Relaxed structures: IrY on amorphous HfSiO4

The learned potential PET-MAD made the oxide and the electrode by melting and quenching. DFT then relaxed the atoms toward forces of 0.1 eV/Å.

A periodic stack of oxide and electrode (Hf19Ir26O76Si19Y25), relaxed in r2SCAN:
165
Lattice="10.5 0 0 0 10.5 0 0 0 25.3213" pbc="T T T"
Si 6.815 3.912 0.113
Si 3.636 4.125 0.18
O 2.85 8.398 0.167
Si 2.668 10.02 0.268
O 7.124 8.1 0.366
O 6.634 0.317 0.835
Si 10.107 0.101 0.862
O 10.351 6.338 0.869
Si 3.366 6.989 0.867
O 3.879 0.165 1.11
O 4.97 6.955 1.088
O 1.297 10.488 1.144
O 9.414 9.241 1.285
O 7.549 3.505 1.483
O 3.37 3.865 1.741
Si 5.321 0.39 1.841
O 9.823 1.281 1.944
O 0.341 3.689 2.057
Hf 7.574 9.058 2.07
O 2.497 6.785 2.213
Hf 0.436 5.571 2.614
O 5.269 1.723 2.703
Hf 8.983 3.128 2.773
O 5.629 9.664 2.883
Hf 1.136 1.213 3.092
O 7.508 7.434 3.171
Si 3.182 3.797 3.318
O 2.76 2.262 3.7
O 8.257 10.189 3.697
O 2.092 4.864 3.816
O 9.331 4.876 3.772
O 4.74 7.488 3.964
O 7.669 2.337 4.152
O 4.531 3.958 4.207
O 0.787 7.073 4.238
O 1.334 10.251 4.199
Hf 2.976 6.773 4.301
O 10.345 2.113 4.359
Hf 4.815 1.907 4.632
Si 7.767 0.808 4.699
Si 7.329 7.117 4.706
Hf 4.969 9.156 5.025
O 6.882 5.582 5.09
O 3.729 0.34 5.257
O 6.262 0.474 5.265
O 8.851 7.112 5.387
Si 10.48 7.264 5.623
O 3.032 8.354 5.603
O 6.605 8.15 5.744
Si 10.089 1.884 5.96
Hf 8.753 4.984 6.045
O 3.609 5.798 5.954
O 8.675 0.997 6.104
Hf 2.022 10.07 6.205
Hf 5.324 4.796 6.297
O 5.363 2.807 6.382
O 0.333 8.647 6.367
O 0.114 5.906 6.531
O 9.861 3.344 6.595
O 0.768 1.091 6.674
Y 6.798 1.769 7.745
Y 3.236 7.183 7.721
Y 6.718 7.782 8.118
Ir 7.544 4.913 8.322
Ir 4.973 9.996 8.431
Y 0.199 4.545 8.537
Y 10.047 9.201 8.456
Ir 5.061 5.499 8.786
Ir 2.56 9.634 8.838
Ir 9.146 6.748 9.551
Ir 7.337 10.038 9.627
Ir 2.779 4.818 9.728
Y 2.83 1.9 9.789
Ir 8.133 3.036 9.922
Ir 9.348 0.771 10.45
Ir 5.538 1.424 10.393
Y 1.379 7.11 10.646
Ir 0.329 2.893 10.843
Ir 1.085 10.088 10.788
Y 4.587 9.435 11.135
Y 5.612 4.122 11.23
Y 9.103 4.957 11.706
Y 8.807 8.626 11.791
Y 7.466 1.475 12.366
Ir 4.105 1.959 12.527
Y 2.071 4.338 12.463
Ir 2.051 8.969 12.771
Y 0.673 1.161 13.169
Ir 0.843 6.856 13.456
Ir 6.797 4.853 13.903
Y 4.301 6.859 13.998
Ir 7.096 7.527 13.981
Ir 9.148 6.041 14.254
Ir 7.469 10.138 14.355
Y 3.735 10.349 14.476
Ir 2.972 3.012 14.672
Y 5.602 2.503 14.988
Ir 9.356 0.846 15.473
Y 8.915 3.558 15.508
Ir 1.821 8.395 15.461
Y 9.528 8.502 15.499
Y 1.379 5.58 15.856
Ir 5.888 8.776 15.856
Ir 4.115 5.037 15.974
Ir 0.984 2.571 16.124
Y 6.554 6.098 16.53
Ir 4.467 0.464 16.955
Y 1.202 0.086 17.216
Y 3.741 7.966 17.302
Y 7.137 0.268 17.423
Y 3.503 3.047 17.768
O 9.264 4.41 17.989
Hf 0.098 2.887 18.439
O 9.31 7.096 18.625
O 10.241 0.887 18.94
O 7.073 5.536 18.906
Si 8.705 5.563 18.959
O 1.833 2.809 19.45
O 7.755 0.581 19.793
O 4.013 3.881 19.918
O 6.271 2.701 19.976
Si 9.801 7.242 20.232
Si 9.299 1.054 20.259
Hf 5.881 4.65 20.367
O 9.276 2.671 20.543
O 9.38 5.629 20.471
O 0.85 7.506 20.539
Si 6.563 1.325 20.735
Si 2.77 3.223 20.732
O 5.319 0.332 20.923
O 8.863 8.283 21.005
O 4.797 6.028 21.397
O 9.805 0.236 21.515
O 1.994 4.328 21.597
O 3.172 1.98 21.682
O 6.419 8.038 21.672
O 7.186 4.524 21.814
O 1.919 9.974 21.771
O 7.329 1.665 22.163
Hf 1.766 7.978 22.235
Hf 3.833 0.191 22.263
Si 5.122 7.313 22.301
Si 7.88 8.323 22.323
O 3.837 8.365 22.257
Hf 8.606 3.415 22.485
O 0.21 2.416 22.95
Hf 0.493 0.354 23.053
O 7.771 9.699 23.15
O 1.282 6.282 23.325
O 8.39 7.175 23.315
Hf 1.231 4.112 23.359
O 0.356 8.659 23.491
O 9.751 4.771 23.584
O 5.172 0.495 23.707
O 5.4 7.027 23.861
O 2.428 0.155 24.128
Hf 7.015 0.731 24.076
O 7.514 2.91 24.298
Hf 10.047 6.765 24.292
O 2.61 3.327 24.558
O 9.749 0.538 24.687
O 7.024 5.507 25.245
O 3.174 5.682 25.219
O 5.193 3.709 25.261
Si 6.17 6.898 25.281

A periodic stack of oxide and electrode (Hf19Ir26O76Si19Y25), relaxed in r2SCAN:
165
Lattice="10.5 0 0 0 10.5 0 0 0 25.5349" pbc="T T T"
Si 9.088 7.125 0.034
O 6.024 1.465 0.09
O 3.778 0.415 0.195
Hf 5.498 3.57 0.298
Si 3.753 5.949 0.316
O 8.953 1.132 0.409
O 8.723 8.718 0.362
O 1.621 9.006 0.62
O 5.88 9.381 0.617
O 5.082 6.801 0.758
Si 5.221 0.341 0.977
O 3.685 4.408 1.075
Hf 1.948 0.663 1.179
O 2.505 6.426 1.422
O 8.852 6.465 1.517
Si 5.49 8.094 1.592
O 0.35 4.294 1.652
Si 9.113 1.261 2.017
O 6.036 3.99 2.205
O 2.332 2.254 2.327
O 0.167 0.859 2.403
Hf 2.14 4.259 2.385
O 4.191 8.563 2.415
O 5.142 0.668 2.506
O 8.223 0.025 2.596
O 8.744 2.713 2.594
Hf 9.163 4.673 2.614
O 6.723 7.913 2.593
Hf 2.132 8.066 2.578
Hf 8.525 8.605 2.597
O 2.409 10.072 2.948
O 0.11 8.228 3.205
Si 6.031 4.61 3.719
O 4.976 5.868 3.813
O 7.594 5.066 4.05
O 10.431 5.256 4.037
Hf 4.538 10.047 4.052
Hf 1.465 0.999 4.183
O 2.664 7.18 4.212
O 2.706 4.25 4.275
O 8.688 8.816 4.7
Si 4.133 6.83 4.843
Si 10.3 8.591 4.83
O 3.381 0.984 4.886
O 6.014 0.415 5.007
O 5.75 3.657 5.014
O 4.951 8.257 4.977
O 0.537 9.99 5.171
O 1.052 2.53 5.37
Si 0.013 5.68 5.591
Si 2.128 3.712 5.676
O 0.197 7.303 5.72
Hf 4.983 1.814 6.14
Y 7.867 0.182 6.231
Hf 7.412 4.267 6.369
O 1.311 4.982 6.37
O 3.982 6.381 6.367
O 9.306 5.088 6.457
O 7.135 2.275 6.712
O 3.277 3.185 6.708
Y 5.99 7.718 7.131
Ir 4.885 0.037 7.979
Y 2.607 8.445 8.147
Y 3.978 5.042 8.192
Ir 6.659 5.284 8.539
Ir 7.409 9.649 8.591
Y 2.768 1.708 8.716
Y 0.089 5.098 8.679
Y 6.606 2.138 9.012
Ir 4.876 7.408 9.539
Ir 0.13 7.826 9.456
Y 9.858 0.023 9.714
Ir 8.422 4.117 9.897
Ir 2.216 6.435 10.108
Ir 2.358 3.915 10.291
Y 8.009 7.325 10.333
Ir 0.085 2.655 10.456
Ir 2.662 9.239 10.777
Y 5.451 9.915 10.796
Ir 2.203 1.189 11.234
Ir 8.127 1.797 11.233
Ir 4.773 2.044 11.304
Y 6.535 4.418 11.859
Ir 8.238 9.712 12.125
Y 3.903 7.046 12.229
Y 10.057 4.755 12.276
Y 0.382 8.122 12.274
Y 10.262 1.349 13.001
Y 3.004 3.454 13.017
Ir 8.231 6.989 13.211
Y 6.478 1.286 13.52
Y 3.11 10.313 13.502
Ir 6.147 8.663 13.606
Ir 1.905 6.055 14.176
Ir 8.012 4.135 14.336
Ir 5.333 3.713 14.679
Ir 0.953 3.414 14.82
Ir 3.844 7.866 14.879
Y 8.691 9.456 14.897
Ir 1.265 8.452 14.951
Y 6.277 6.327 15.137
Ir 0.809 0.451 15.341
Ir 8.67 1.885 15.307
Y 9.966 5.94 15.327
Ir 5.143 10.237 15.399
Ir 3.421 1.802 15.905
Y 3.243 4.668 16.208
Y 6.301 2.104 16.718
Y 2.895 9.608 16.918
Y 0.131 2.284 17.148
Si 3.232 2.164 18.059
O 3.954 3.625 18.637
O 1.707 2.251 18.812
O 3.201 9.08 19.137
O 3.982 1.268 19.397
O 1.617 6.854 19.771
Si 2.976 7.716 19.94
O 6.662 2.937 20.02
O 4.275 6.751 20.013
O 9.647 2.244 20.145
Hf 4.725 3.012 20.384
O 0.813 4.47 20.614
Hf 1.055 2.497 20.671
Hf 3.751 10.386 20.881
Si 0.956 5.985 21.005
O 7.681 0.318 21.139
O 1.662 0.465 21.124
Hf 8.045 2.246 21.21
O 6.692 6.338 21.17
O 5.461 9.312 21.16
Si 5.121 6.311 21.338
O 2.823 8.419 21.439
O 10.08 6.606 21.537
O 2.914 3.004 21.606
O 4.762 4.729 21.597
O 5.033 1.413 21.771
Si 6.877 9.628 21.868
O 7.875 8.422 22.244
O 2.108 6.079 22.268
Hf 8.288 6.481 22.326
O 8.241 4.201 22.476
O 0.464 2.157 22.724
O 4.468 7.055 22.668
Si 2.876 7.468 22.832
Hf 1.239 0.193 23.048
Hf 3.38 4.231 23.134
O 3.309 10.455 23.053
O 8.008 1.88 23.412
O 1.651 8.507 23.511
O 6.534 10.175 23.452
O 9.927 10.087 23.582
Hf 4.884 0.918 23.705
Si 8.278 3.425 23.924
O 4.388 2.777 24.122
Si 0.639 2.853 24.206
O 1.751 3.994 24.218
O 8.296 6.532 24.32
Hf 8.334 10.449 24.542
O 9.735 3.502 24.637
O 4.555 5.149 24.598
O 2.857 6.954 24.645
O 1.213 1.468 24.935
O 7.196 3.963 24.976
Si 1.491 7.867 25.029
O 0.176 6.999 25.197

A periodic stack of oxide and electrode (Hf19Ir26O76Si19Y25), relaxed in r2SCAN:
165
Lattice="10.5 0 0 0 10.5 0 0 0 26.2886" pbc="T T T"
O 9.458 3.658 0.033
Si 9.245 9.219 0.19
O 2.131 3.386 0.386
O 8.856 0.278 0.546
Hf 7.733 4.343 0.591
O 1.647 0.626 0.726
O 2.577 8.06 0.734
O 6.009 7.686 0.771
O 4.573 1.984 1.016
Hf 0.35 4.583 1.069
O 9.308 8.357 1.54
O 7.401 2.416 1.594
Si 7.901 0.837 1.708
Hf 2.445 1.996 1.829
O 6.019 4.728 1.826
O 9.014 5.438 1.751
Hf 5.062 9.142 1.816
O 6.513 0.01 1.87
O 1.021 6.322 2.195
Si 2.267 7.401 2.186
O 0.701 3.051 2.481
O 3.808 7.002 2.629
O 3.594 10.284 2.647
Hf 5.548 2.815 2.742
Hf 9.463 7.035 3
O 8.814 0.736 3.103
O 1.598 8.642 3.102
O 3.587 3.16 3.166
Hf 5.664 6.164 3.307
O 5.744 8.409 3.543
O 7.535 6.72 3.634
O 1.749 0.96 3.722
Si 2.422 9.923 3.715
O 6.354 4.154 4.248
O 8.97 8.761 4.239
O 5.287 1.67 4.303
Hf 0.139 2.308 4.292
Si 8.856 10.352 4.485
O 8.854 3.109 4.569
O 9.987 6.02 4.682
O 2.571 6.441 5.009
Hf 3.548 2.308 5.167
Hf 6.976 8.247 5.175
O 2.878 9.573 5.199
Si 7.51 3.596 5.3
O 7.428 10.34 5.273
O 10.014 0.574 5.372
O 1.483 3.142 5.418
O 5.462 6.607 5.368
Hf 3.715 7.834 5.906
O 3.836 4.014 6.083
Si 9.249 5.908 6.098
O 7.921 4.908 6.202
Hf 2.063 5.178 6.337
O 6.856 2.608 6.388
O 8.407 7.29 6.492
O 5.524 9.056 6.464
Hf 6.227 0.687 6.812
O 4.247 1.316 6.77
Y 5.498 5.102 7.149
O 10.419 5.38 7.107
Y 10.276 0.212 7.835
Ir 2.999 6.842 8.156
Y 8.226 7.604 8.716
Y 3.472 2.028 8.756
Y 5 8.795 8.893
Ir 7.487 10.446 9.029
Ir 1.019 8.002 9.168
Y 0.413 5.215 9.332
Ir 0.85 2.329 9.45
Ir 3.28 4.657 9.562
Ir 5.638 6.207 9.605
Ir 5.48 0.899 10.148
Ir 9.495 9.392 10.231
Y 1.649 10.348 10.736
Y 9.075 1.761 10.903
Y 5.523 3.638 11.104
Y 2.989 6.874 11.369
Ir 10.351 7.195 11.407
Ir 4.224 9.516 11.531
Y 2.093 3.316 11.89
Y 7.355 6.71 11.899
Ir 3.93 1.472 12.411
Y 6.437 0.517 13.026
Ir 0.959 1.114 13.169
Ir 5.092 7.909 13.153
Y 9.541 9.366 13.161
Y 9.777 4.724 13.289
Ir 7.23 3.718 13.448
Ir 1.014 6.952 13.634
Ir 8.948 1.796 13.684
Y 2.539 9.446 13.898
Ir 5.718 5.731 14.116
Ir 1.917 4.743 14.469
Y 4.431 3.156 14.608
Ir 4.655 0.486 15.181
Ir 8.007 5.688 15.168
Ir 0.556 2.81 15.257
Ir 9.612 7.572 15.387
Ir 10.318 0.208 15.463
Y 3.542 6.614 15.597
Y 6.576 8.266 15.576
Ir 7.671 0.275 15.798
Y 8.335 2.956 16.089
Ir 1.305 8.45 16.588
Y 0.361 5.545 16.691
Ir 3.916 9.098 16.724
Y 2.075 0.972 16.798
Y 9.313 9.265 17.656
Y 5.664 0.428 17.794
Y 2.579 8.383 18.948
O 0.559 5.33 19.2
O 3.122 3.976 19.591
O 9.027 7.411 19.684
O 8.182 10.161 19.73
O 8.557 4.758 19.787
O 5.988 1.198 19.997
Si 9.655 5.915 19.969
Si 1.893 4.84 20.154
O 6.163 3.962 20.35
Si 7.484 0.903 20.564
Hf 4.596 2.817 20.564
O 8.271 2.308 20.669
O 2.442 6.304 20.691
Si 7.705 3.85 20.85
Hf 8.131 8.611 21.137
O 1.291 4.01 21.427
O 2.357 8.682 21.37
O 10.132 5.96 21.481
O 6.483 7.759 21.786
O 2.744 1.868 21.872
O 7.514 0.081 22.031
Si 2.492 7.21 22.059
O 3.797 4.044 22.303
Hf 2.91 10.401 22.27
O 5.715 2.34 22.439
O 7.97 4.309 22.374
Si 2.316 3.325 22.468
O 9.471 8.238 22.488
O 3.966 7.095 22.735
O 4.753 10.069 22.721
Si 10.141 6.791 22.854
Si 5.563 7.183 23.001
O 1.273 6.923 23.114
O 6.122 5.645 23.283
Hf 6.124 0.695 23.438
Si 7.701 5.118 23.836
O 9.128 5.987 23.838
Hf 5.106 3.76 23.906
O 1.797 3.421 23.98
O 2.184 10.085 23.963
O 5.888 7.937 24.389
O 4.477 1.929 24.652
O 7.066 3.812 24.727
O 3.812 4.689 25.049
Si 2.267 4.286 25.311
O 6.424 0.722 25.416
O 7.369 6.015 25.522
O 8.044 8.618 25.547
O 1.197 5.41 25.711
Si 6.834 7.57 25.689
O 0.113 9.14 25.662
Hf 2.008 9.611 25.902
Si 4.928 1.058 25.996
O 4.204 10.129 26.243
